Relaxed structures from a DFT study of an O vacancy holding one H in amorphous In-Ga oxide (In:Ga = 1:2)

They can include metastable forms and reference structures, such as a clean host or a free molecule. Learned potentials proposed many of the starting structures, and made any amorphous part.

A periodic cell (Ga48HIn24O107, charge +1), relaxed in r2SCAN:
180
Lattice="13.1035 0 0 0 13.1035 0 0 0 13.1035" pbc="T T T"
In 9.443 9.856 0.04
O 3.066 9.9 0.056
O 3.111 12.792 0.065
Ga 4.481 6.087 0.329
O 8.663 8.074 0.843
O 6.399 6.427 0.895
O 0.52 11.146 0.891
Ga 3.296 1.264 1.034
O 5.993 3.48 1.122
O 5.989 9.386 1.078
O 10.613 0.784 1.174
O 8.573 2.808 1.174
O 3.614 7.669 1.235
In 7.76 4.807 1.303
In 6.92 1.552 1.452
Ga 11.754 5.279 1.549
H 1.365 8.636 1.529
Ga 4.184 9.412 1.518
Ga 0.491 3.11 1.601
O 11.691 3.325 1.697
Ga 7.013 7.962 1.715
O 9.619 10.998 1.798
O 9.775 5.391 1.897
O 1.714 1.823 2.021
Ga 10.139 2.463 2.038
O 4.155 5.285 2.008
O 0.472 4.819 2.317
O 11.958 6.957 2.437
In 11.108 12.269 2.401
O 7.096 12.807 2.388
O 4.186 0.886 2.558
Ga 0.478 7.913 2.554
Ga 5.179 3.857 2.775
O 3.289 10.152 2.921
In 1.302 11.011 2.897
Ga 3.548 6.727 3.041
Ga 8.306 11.633 3.017
In 9.912 6.917 3.24
O 7.74 7.596 3.395
O 12.782 12.457 3.396
O 6.823 4.816 3.463
O 1.753 6.898 3.498
O 4.905 8.077 3.525
O 0.009 9.464 3.486
O 6.431 2.24 3.552
Ga 2.83 1.528 3.729
O 9.6 2.399 3.809
O 3.716 3.244 3.754
O 2.128 12.66 3.902
In 5.675 0.268 3.955
Ga 0.623 5.48 4.101
O 7.507 10.381 4.069
O 9.736 12.392 4.117
O 10.038 8.643 4.368
Ga 4.363 9.604 4.482
In 6.205 6.576 4.586
In 7.793 3.315 4.735
O 4.257 5.904 4.671
O 5.003 11.426 4.682
O 1.327 1.812 4.836
Ga 0.43 0.146 4.894
O 12.429 4.136 4.921
Ga 8.263 8.884 4.891
O 9.956 5.72 5.098
In 11.939 8.971 5.098
O 12.721 6.808 5.183
O 4.053 0.89 5.287
Ga 3.603 4.31 5.261
In 10.15 1.155 5.371
O 1.797 4.647 5.36
O 7.149 12.888 5.433
O 2.898 9.854 5.649
In 3.123 12.024 5.634
Ga 0.683 3.217 5.779
O 11.571 10.935 5.802
Ga 6.587 11.092 5.753
Ga 9.856 11.428 5.808
O 5.769 9.329 5.886
O 12.137 0.976 5.964
O 7.596 7.472 5.995
Ga 11.461 5.151 6.114
O 1.063 12.244 6.323
O 8.606 2.209 6.395
O 7.395 4.81 6.36
O 8.64 10.163 6.364
O 4.703 3.582 6.507
Ga 8.764 6.069 6.453
Ga 4.571 1.768 6.807
Ga 0.384 7.207 6.881
O 9.492 12.835 6.917
O 12.816 8.895 6.978
Ga 7.657 0.442 7.146
O 5.193 6.534 7.24
O 2.175 7.516 7.235
O 10.59 4.064 7.418
Ga 5.895 8.308 7.411
Ga 2.737 9.322 7.374
In 12.918 11.002 7.442
O 0.473 2.88 7.568
O 12.574 5.777 7.58
O 3.707 12.004 7.593
O 6.016 1.16 7.745
O 6.803 11.507 7.673
Ga 12.678 1.299 7.766
Ga 6.291 5.063 7.857
Ga 3.441 6.36 7.911
O 9.741 6.445 7.919
O 2.598 4.754 8.034
O 3.189 1.649 8.079
Ga 9.536 2.667 8.117
O 4.306 8.988 8.334
Ga 8.287 10.338 8.274
O 11.056 1.569 8.537
O 1.582 10.272 8.472
O 7.182 8.858 8.572
Ga 2.607 13.092 8.659
O 0.689 0.132 8.815
O 8.407 1.262 8.822
In 0.607 4.559 8.893
O 5.715 3.816 9.017
O 9.796 9.291 8.964
In 5.165 11.439 9.037
O 11.64 11.558 9.019
Ga 10.531 5.1 9.112
In 3.698 3.35 9.181
O 7.152 6.083 9.198
In 8.719 7.551 9.357
In 10.184 13.1 9.525
O 9.188 3.839 9.617
O 8.763 11.547 9.639
In 6.57 1.918 9.708
O 3.788 6.6 9.712
Ga 10.979 10.154 10.021
O 12.009 4.223 10.085
O 0.783 6.337 10.131
O 3.45 12.269 10.094
Ga 4.224 8.449 10.245
Ga 1.198 9.746 10.161
O 12.547 9.138 10.375
O 10.354 6.47 10.511
O 6.248 12.85 10.476
O 2.182 4.019 10.555
O 5.236 10.026 10.576
Ga 0.378 0.012 10.701
O 4.628 2.16 10.72
Ga 2.438 5.924 10.809
O 2.487 8.696 10.886
O 1.745 1.117 11.126
Ga 7.845 12.181 11.131
O 11.787 0.426 11.185
In 6.516 6.005 11.156
In 12.297 7.05 11.322
O 7.954 7.793 11.349
O 0.928 11.309 11.313
Ga 8.816 3.591 11.438
O 9.095 0.376 11.494
O 7.144 2.881 11.514
In 4.398 0.227 11.552
O 5.168 7.61 11.718
O 10.827 10.815 11.835
Ga 1.929 2.741 11.886
Ga 11.959 3.863 11.903
O 10.409 2.845 12.113
O 5.057 4.867 12.061
In 6.441 9.24 12.057
O 8.441 5.266 12.314
Ga 9.372 6.972 12.344
O 7.771 10.803 12.329
Ga 10.543 0.983 12.426
Ga 5.279 3.022 12.413
O 2.723 6.305 12.533
O 10.787 8.211 12.511
In 12.532 9.906 12.601
O 0.475 8.151 12.661
O 0.359 3.143 12.779
O 11.819 5.475 12.791
Ga 2.325 8.123 12.835
Ga 2.027 11.394 12.881
O 3.352 2.757 13.045
O 5.47 1.172 13.102

A periodic cell (Ga48HIn24O107, charge +1), relaxed in HSE06:
180
Lattice="13.1035 0 0 0 13.1035 0 0 0 13.1035" pbc="T T T"
In 9.455 9.88 0.037
O 3.071 9.903 0.054
O 3.121 12.805 0.059
Ga 4.488 6.096 0.324
O 8.623 8.118 0.767
O 6.401 6.424 0.915
O 0.549 11.144 0.886
Ga 3.253 1.259 1.06
O 6.004 3.485 1.132
O 5.979 9.385 1.055
O 10.614 0.796 1.169
O 8.565 2.814 1.193
O 3.611 7.674 1.231
In 7.766 4.814 1.299
In 6.921 1.56 1.481
Ga 11.746 5.289 1.548
H 1.354 8.625 1.529
Ga 4.182 9.412 1.517
Ga 0.477 3.12 1.605
O 11.681 3.336 1.7
Ga 7.019 7.976 1.688
O 9.62 11.02 1.795
O 9.767 5.41 1.907
O 1.696 1.833 2.038
Ga 10.135 2.471 2.042
O 4.152 5.293 1.997
O 0.453 4.817 2.332
O 11.951 6.958 2.443
In 11.09 12.302 2.412
O 7.092 12.814 2.406
O 4.168 0.87 2.566
Ga 0.477 7.902 2.571
Ga 5.18 3.88 2.765
O 3.29 10.158 2.916
In 1.302 11.008 2.896
Ga 3.547 6.734 3.028
Ga 8.301 11.637 3.022
In 9.93 6.886 3.288
O 7.758 7.613 3.36
O 12.769 12.448 3.392
O 6.829 4.81 3.467
O 1.758 6.884 3.492
O 4.894 8.088 3.516
O 0.029 9.46 3.5
O 6.435 2.226 3.565
O 3.734 3.239 3.744
Ga 2.838 1.525 3.751
O 9.602 2.398 3.814
O 2.115 12.64 3.921
In 5.665 0.261 3.964
Ga 0.63 5.473 4.111
O 7.52 10.388 4.083
O 9.73 12.401 4.117
O 10.043 8.619 4.385
In 6.216 6.6 4.526
Ga 4.356 9.612 4.481
O 4.288 5.9 4.642
In 7.784 3.305 4.735
O 4.992 11.427 4.703
Ga 0.426 0.135 4.891
O 1.334 1.798 4.85
O 12.451 4.132 4.943
Ga 8.267 8.884 4.891
O 9.972 5.702 5.118
In 11.938 8.984 5.088
Ga 3.624 4.317 5.24
O 12.733 6.809 5.171
O 4.05 0.884 5.3
In 10.159 1.162 5.369
O 1.818 4.634 5.35
O 7.129 12.881 5.448
O 2.906 9.859 5.662
In 3.11 12.023 5.657
Ga 0.706 3.212 5.787
O 11.548 10.926 5.808
Ga 6.573 11.086 5.769
Ga 9.84 11.434 5.81
O 7.602 7.44 5.942
O 5.77 9.308 5.87
O 12.136 0.98 5.96
Ga 11.469 5.129 6.131
O 1.04 12.231 6.323
O 8.617 2.211 6.387
O 7.41 4.78 6.377
Ga 8.758 6.051 6.45
O 8.641 10.161 6.371
O 4.697 3.579 6.492
Ga 4.571 1.776 6.815
Ga 0.377 7.208 6.863
O 9.483 12.851 6.895
O 12.811 8.893 6.955
Ga 7.669 0.488 7.123
O 2.164 7.504 7.233
O 5.179 6.522 7.256
O 10.603 4.056 7.434
Ga 5.862 8.304 7.404
Ga 2.722 9.307 7.374
In 12.907 10.988 7.433
O 0.471 2.882 7.572
O 12.583 5.779 7.573
O 3.684 12.018 7.616
O 6.023 1.161 7.74
O 6.764 11.457 7.678
Ga 12.681 1.3 7.762
Ga 6.283 5.053 7.849
Ga 3.43 6.36 7.927
O 9.731 6.429 7.916
O 3.204 1.662 8.098
Ga 9.549 2.664 8.129
O 2.588 4.757 8.068
O 4.284 8.958 8.328
Ga 8.265 10.32 8.274
O 11.056 1.546 8.531
O 7.188 8.814 8.53
O 1.562 10.251 8.466
Ga 2.612 0.013 8.689
O 0.695 0.148 8.822
O 8.404 1.278 8.814
In 0.601 4.566 8.898
O 5.696 3.797 8.991
O 9.765 9.287 9.004
In 5.158 11.466 9.049
O 11.631 11.542 9.006
Ga 10.534 5.1 9.12
In 3.692 3.353 9.203
O 7.15 6.048 9.202
In 8.708 7.53 9.339
In 10.185 13.088 9.52
O 9.207 3.837 9.623
O 8.749 11.564 9.607
In 6.569 1.927 9.701
O 3.767 6.604 9.724
Ga 10.984 10.141 10.019
O 12.015 4.215 10.086
O 3.475 12.309 10.115
O 0.762 6.322 10.161
Ga 4.222 8.447 10.245
Ga 1.196 9.746 10.16
O 12.551 9.141 10.374
O 10.36 6.47 10.503
O 5.255 10.012 10.545
O 6.253 12.857 10.477
O 2.188 4.018 10.574
Ga 0.374 0.019 10.703
O 4.642 2.168 10.731
Ga 2.424 5.921 10.816
O 2.492 8.712 10.886
O 1.724 1.128 11.135
In 6.511 6.007 11.147
Ga 7.849 12.182 11.112
O 11.784 0.415 11.187
In 12.285 7.061 11.341
O 7.932 7.774 11.31
O 0.938 11.314 11.312
Ga 8.822 3.608 11.435
O 9.112 0.359 11.48
O 7.153 2.9 11.489
In 4.431 0.249 11.577
O 5.178 7.612 11.71
O 10.846 10.801 11.837
Ga 1.933 2.741 11.9
Ga 11.965 3.869 11.905
In 6.45 9.238 12.04
O 10.411 2.852 12.113
O 5.079 4.869 12.075
O 8.446 5.277 12.318
Ga 9.351 6.996 12.319
O 7.786 10.79 12.292
Ga 10.542 0.991 12.417
Ga 5.305 3.019 12.42
O 2.735 6.32 12.528
O 10.777 8.208 12.504
In 12.557 9.93 12.592
O 0.477 8.176 12.65
O 0.363 3.15 12.788
O 11.836 5.475 12.794
Ga 2.326 8.132 12.83
Ga 2.048 11.399 12.875
O 3.363 2.723 13.048
O 5.534 1.181 13.093
